Relaxed point defects in CuMo6S8 (P1)

Each is one defect in a periodic cell, named by the atoms that it adds and removes. Nearby atoms may have rearranged, and its site needn't be the most stable one. Unless it was free, the lattice is the bulk crystal's, which may come from another functional.

One interstitial Cu atom (Cu2Mo6S8), relaxed in r2SCAN with the lattice free:
16
Lattice="6.4653 -0.1556 0.0201 -0.6062 6.5081 -0.1941 11.9839 5.5069 6.3848" pbc="T T T"
Cu 4.896 6.661 0.335
S 4.57 2.244 0.659
S 7.11 7.384 1.012
Mo 2.361 3.218 1.283
S 3.58 5.264 1.617
S 6.938 4.16 2.325
Mo 9.222 7.396 2.336
Mo 11.097 3.233 2.814
Mo 7.007 8.539 3.236
Mo 8.882 4.376 3.714
S 11.166 7.612 3.725
S 14.524 6.508 4.433
Mo 9.278 8.709 4.746
S 10.994 4.387 5.038
S 13.533 9.528 5.391
Cu 13.208 5.111 5.715
